Relaxed point defects in InSe (P63/mmc)

Each is one defect in a periodic cell, named by the atoms that it adds and removes. Nearby atoms may have rearranged, and its site needn't be the most stable one. Unless it was free, the lattice is the bulk crystal's, which may come from another functional.

Cu in place of one In atom (CuIn27Se28, charge -2), loosely relaxed in r2SCAN+rVV10:
56
Lattice="-8.0333 6.9571 0 -10.0416 -3.4785 0 -2.0083 3.4785 16.9305" pbc="T T T"
Se -8.151 -2.27 1.613
Se -10.056 1.051 1.607
Se -14.073 1.164 1.62
Se -6.037 1.163 1.615
Se -1.927 1.22 1.606
Se -12.065 4.638 1.61
Se -8.051 4.632 1.62
Cu -10.056 -1.149 2.616
In -6.112 -1.202 2.825
In -11.985 2.273 2.834
In -8.108 2.262 2.839
In -3.947 2.287 2.839
In -16.088 2.399 2.837
In -10.048 5.888 2.824
In -10.057 -1.155 5.176
In -12.01 2.297 5.627
In -8.079 2.295 5.626
In -3.987 2.29 5.626
In -16.07 2.359 5.622
In -14.104 5.764 5.617
In -10.055 5.844 5.618
Se -10.05 1.101 6.886
Se -14.068 1.158 6.88
Se -6.037 1.151 6.88
Se -1.972 1.184 6.883
Se -12.062 4.638 6.886
Se -8.047 4.64 6.877
Se -16.137 4.669 6.867
Se -8.027 2.322 10.048
Se -4.011 2.326 10.049
Se -18.066 5.804 10.04
Se -14.049 5.798 10.049
Se -10.038 5.798 10.047
Se -6.016 5.802 10.044
Se -12.045 2.324 10.052
In -14.059 1.165 11.326
In -10.04 1.161 11.318
In -6.022 1.162 11.32
In -16.067 4.644 11.315
In -12.047 4.643 11.328
In -8.029 4.644 11.318
In -10.035 8.122 11.311
In -10.032 1.16 14.11
In -16.058 4.637 14.107
In -12.04 4.634 14.119
In -8.021 4.638 14.108
In -4.004 4.637 14.118
In -14.046 8.112 14.111
In -10.031 8.114 14.102
Se -12.032 2.315 15.383
Se -8.017 2.316 15.377
Se -18.063 5.795 15.377
Se -14.046 5.793 15.382
Se -10.024 5.797 15.379
Se -6.01 5.798 15.381
Se -12.033 9.27 15.379

Cu in place of one In atom (CuIn27Se28, charge -4), loosely relaxed in r2SCAN+rVV10:
56
Lattice="-8.0333 6.9571 0 -10.0416 -3.4785 0 -2.0083 3.4785 16.9305" pbc="T T T"
Se -10.078 1.105 1.632
Se -6.062 1.194 1.627
Se -1.95 1.241 1.618
Se -12.09 4.659 1.62
Se -8.2 -2.231 1.655
Se -14.075 1.194 1.668
Se -8.09 4.658 1.676
Cu -10.107 -1.093 2.647
In -6.135 -1.175 2.823
In -3.964 2.299 2.846
In -12 2.309 2.879
In -8.125 2.282 2.875
In -16.112 2.43 2.856
In -10.097 5.916 2.852
In -10.077 -1.095 5.195
In -3.992 2.341 5.622
In -16.089 2.427 5.636
In -14.113 5.822 5.609
In -10.085 5.927 5.637
In -12.028 2.369 5.665
In -8.087 2.359 5.657
Se -14.097 1.204 6.877
Se -10.061 1.162 6.898
Se -6.034 1.199 6.875
Se -1.981 1.261 6.906
Se -16.146 4.737 6.868
Se -12.08 4.718 6.906
Se -8.074 4.719 6.878
Se -12.235 2.449 9.843
Se -7.742 2.46 9.807
Se -9.998 -0.855 10.139
Se -3.917 2.352 10.144
Se -14.104 5.878 10.093
Se -10.019 5.92 10.116
Se -6.014 5.956 10.092
In -6.015 1.243 11.316
In -14.038 1.261 11.299
In -8.009 4.645 11.255
In -12.055 4.662 11.256
In -9.991 1.811 11.364
In -16.155 4.801 11.398
In -9.869 8.299 11.417
In -10.114 0.651 14.021
In -12.024 4.405 14.019
In -8.099 4.362 14.014
In -3.97 4.523 14.083
In -14.117 7.972 14.093
In -16.174 4.491 14.185
In -9.929 7.955 14.187
Se -8.104 2.104 15.347
Se -14.042 5.619 15.308
Se -10.051 5.566 15.334
Se -6.054 5.562 15.305
Se -12.041 9.119 15.303
Se -12.019 2.159 15.367
Se -18.07 5.4 15.754

Cu in place of one In atom (CuIn63Se64), relaxed in r2SCAN+rVV10:
128
Lattice="16.0666 0 0 8.0333 13.9141 0 0 0 16.9305" pbc="T T T"
Se 6.022 1.158 1.539
Se 10.027 1.158 1.539
Se 4.015 4.653 1.527
Se 12.03 4.653 1.527
Se 14.046 8.137 1.543
Se 18.059 8.129 1.545
Se 8.022 11.587 1.527
Se 12.045 11.6 1.546
Se 20.059 11.592 1.542
Se 8.023 4.636 1.577
Se 6.009 8.123 1.575
Se 10.033 8.126 1.578
Se 16.053 11.6 1.582
Se 1.917 1.212 1.844
Se 14.123 1.202 1.842
Se 16.052 4.557 1.859
Cu 16.053 2.331 2.547
In 8.026 2.306 2.832
In 4.047 2.355 2.827
In 12 2.356 2.829
In 6.007 5.798 2.835
In 10.04 5.799 2.834
In 13.998 5.835 2.836
In 18.111 5.825 2.84
In 8.02 9.292 2.836
In 12.049 9.294 2.835
In 16.054 9.272 2.835
In 20.059 9.284 2.835
In 10.023 12.715 2.833
In 22.081 12.702 2.83
In 14.036 12.769 2.833
In 18.073 12.767 2.832
In 16.052 2.327 5.17
In 8.026 2.307 5.63
In 4.08 2.362 5.601
In 11.968 2.363 5.602
In 6.011 5.799 5.627
In 10.038 5.799 5.625
In 18.126 5.84 5.612
In 13.98 5.851 5.608
In 8.021 9.286 5.627
In 12.047 9.291 5.631
In 16.054 9.273 5.626
In 20.061 9.282 5.633
In 10.031 12.686 5.606
In 22.075 12.677 5.602
In 14.039 12.766 5.624
In 18.073 12.765 5.624
Se 1.916 1.217 6.624
Se 14.125 1.208 6.625
Se 16.049 4.548 6.634
Se 6.017 1.156 6.926
Se 10.03 1.155 6.927
Se 4.014 4.647 6.934
Se 8.024 4.637 6.889
Se 12.031 4.648 6.934
Se 6.01 8.121 6.894
Se 10.032 8.122 6.89
Se 14.049 8.134 6.927
Se 18.054 8.127 6.928
Se 8.02 11.59 6.933
Se 12.045 11.605 6.925
Se 16.056 11.602 6.884
Se 20.062 11.598 6.925
Se 4.006 2.313 10.027
Se 8.033 2.316 10.036
Se 12.06 2.313 10.026
Se 16.066 2.318 10.008
Se 6.022 5.795 10.034
Se 10.043 5.796 10.035
Se 14.068 5.791 10.024
Se 18.064 5.791 10.025
Se 8.033 9.278 10.036
Se 12.05 9.278 10.035
Se 16.066 9.276 10.037
Se 20.081 9.277 10.035
Se 10.04 12.765 10.021
Se 14.057 12.754 10.033
Se 18.074 12.754 10.034
Se 22.091 12.765 10.022
In 1.995 1.163 11.306
In 6.019 1.158 11.304
In 10.046 1.159 11.304
In 14.069 1.163 11.307
In 4.009 4.634 11.3
In 8.032 4.637 11.305
In 12.056 4.634 11.301
In 16.065 4.623 11.307
In 6.022 8.115 11.305
In 10.042 8.116 11.305
In 14.056 8.11 11.304
In 18.073 8.11 11.304
In 8.032 11.604 11.299
In 12.044 11.599 11.303
In 16.065 11.596 11.306
In 20.086 11.599 11.303
In 1.996 1.162 14.099
In 6.018 1.159 14.094
In 10.047 1.16 14.094
In 14.069 1.163 14.099
In 4.008 4.634 14.096
In 8.032 4.637 14.091
In 12.057 4.635 14.097
In 16.065 4.624 14.099
In 6.023 8.115 14.09
In 10.042 8.116 14.09
In 14.056 8.109 14.095
In 18.073 8.109 14.094
In 8.032 11.605 14.095
In 12.042 11.599 14.094
In 16.065 11.596 14.091
In 20.088 11.599 14.094
Se 4.008 2.315 15.372
Se 8.033 2.318 15.359
Se 12.059 2.316 15.373
Se 16.067 2.318 15.392
Se 6.022 5.796 15.361
Se 10.043 5.797 15.361
Se 14.066 5.793 15.377
Se 18.067 5.792 15.374
Se 8.033 9.279 15.358
Se 12.049 9.278 15.361
Se 16.065 9.276 15.36
Se 20.082 9.276 15.36
Se 10.04 12.762 15.376
Se 14.057 12.754 15.363
Se 18.075 12.754 15.361
Se 22.092 12.762 15.375

Cu in place of one In atom (CuIn63Se64, charge -1, atomic moments summing to 0.7 μB), loosely relaxed in r2SCAN+rVV10:
128
Lattice="16.0666 0 0 8.0333 13.9141 0 0 0 16.9305" pbc="T T T"
Se 6.014 1.164 1.548
Se 10.023 1.163 1.548
Se 4.004 4.647 1.545
Se 12.035 4.646 1.546
Se 8.021 11.6 1.545
Se 8.02 4.642 1.574
Se 6.011 8.124 1.572
Se 10.028 8.126 1.575
Se 14.042 8.128 1.55
Se 18.061 8.127 1.552
Se 12.039 11.599 1.553
Se 16.051 11.599 1.576
Se 20.064 11.596 1.552
Se 1.91 1.214 1.697
Se 14.116 1.207 1.691
Se 16.052 4.55 1.706
Cu 16.046 2.327 2.555
In 3.976 2.321 2.816
In 8.019 2.31 2.827
In 12.06 2.322 2.818
In 5.995 5.796 2.83
In 10.046 5.796 2.83
In 14.059 5.789 2.822
In 18.045 5.786 2.823
In 8.019 9.305 2.832
In 12.048 9.292 2.829
In 16.051 9.268 2.827
In 20.059 9.288 2.829
In 10.019 12.789 2.821
In 14.033 12.77 2.826
In 18.071 12.769 2.825
In 22.086 12.783 2.819
In 16.051 2.327 5.169
In 4.014 2.335 5.598
In 8.023 2.31 5.619
In 12.027 2.332 5.6
In 6.001 5.799 5.618
In 10.042 5.798 5.618
In 14.038 5.808 5.604
In 18.073 5.807 5.605
In 8.021 9.3 5.619
In 12.047 9.291 5.62
In 16.052 9.275 5.617
In 20.06 9.287 5.621
In 10.026 12.758 5.603
In 14.039 12.766 5.617
In 18.068 12.765 5.616
In 22.08 12.751 5.6
Se 1.922 1.216 6.741
Se 14.114 1.207 6.742
Se 16.055 4.558 6.745
Se 6.009 1.163 6.901
Se 10.031 1.161 6.904
Se 4.007 4.646 6.908
Se 8.021 4.641 6.88
Se 12.035 4.645 6.908
Se 6.011 8.125 6.884
Se 10.03 8.124 6.882
Se 14.047 8.124 6.902
Se 18.056 8.123 6.903
Se 8.02 11.603 6.908
Se 12.037 11.608 6.901
Se 16.053 11.602 6.882
Se 20.067 11.604 6.901
Se 4.007 2.315 10.028
Se 8.032 2.318 10.035
Se 12.058 2.315 10.028
Se 16.065 2.318 10.015
Se 6.022 5.795 10.033
Se 10.042 5.796 10.033
Se 14.064 5.792 10.025
Se 18.066 5.792 10.026
Se 8.032 9.279 10.037
Se 12.049 9.277 10.036
Se 16.065 9.275 10.038
Se 20.082 9.277 10.036
Se 10.039 12.763 10.023
Se 14.055 12.755 10.034
Se 18.075 12.755 10.035
Se 22.091 12.763 10.024
In 1.996 1.162 11.306
In 6.018 1.161 11.304
In 10.045 1.161 11.303
In 14.067 1.163 11.307
In 4.008 4.635 11.301
In 8.031 4.638 11.304
In 12.055 4.635 11.301
In 16.064 4.625 11.306
In 6.023 8.114 11.304
In 10.04 8.115 11.304
In 14.055 8.108 11.304
In 18.074 8.108 11.304
In 8.031 11.605 11.3
In 12.041 11.6 11.303
In 16.065 11.596 11.305
In 20.088 11.599 11.303
In 1.997 1.161 14.097
In 6.017 1.161 14.092
In 10.046 1.162 14.092
In 14.066 1.162 14.098
In 4.008 4.635 14.092
In 8.031 4.637 14.089
In 12.056 4.635 14.093
In 16.064 4.627 14.097
In 6.021 8.115 14.089
In 10.042 8.116 14.089
In 14.054 8.108 14.093
In 18.074 8.108 14.092
In 8.032 11.605 14.093
In 12.04 11.599 14.092
In 16.065 11.596 14.089
In 20.089 11.599 14.092
Se 4.01 2.318 15.367
Se 8.032 2.319 15.358
Se 12.054 2.318 15.368
Se 16.065 2.319 15.382
Se 6.022 5.797 15.358
Se 10.041 5.797 15.358
Se 14.061 5.794 15.372
Se 18.069 5.794 15.369
Se 8.032 9.279 15.354
Se 12.048 9.278 15.359
Se 16.065 9.276 15.355
Se 20.081 9.278 15.358
Se 10.038 12.76 15.372
Se 14.055 12.755 15.358
Se 18.074 12.755 15.358
Se 22.091 12.76 15.372
